Relaxed crystal structures

LiNpO4 (R-3m), relaxed in r2SCAN:
{"group": "R-3m", "cell": {"a": 3.857, "c": 15.647}, "sites": [["Np", "3a", 0, 0, 0], ["Li", "3b", 0, 0, 0.5], ["O", "6c", 0, 0, 0.1153], ["O", "6c", 0, 0, 0.3648]]}

LiNpO4 (R-3m), relaxed in r2SCAN:
{"group": "R-3m", "cell": {"a": 3.802, "c": 16.908}, "sites": [["Np", "3a", 0, 0, 0], ["Li", "3b", 0, 0, 0.5], ["O", "6c", 0, 0, 0.1088], ["O", "6c", 0, 0, 0.3077]]}
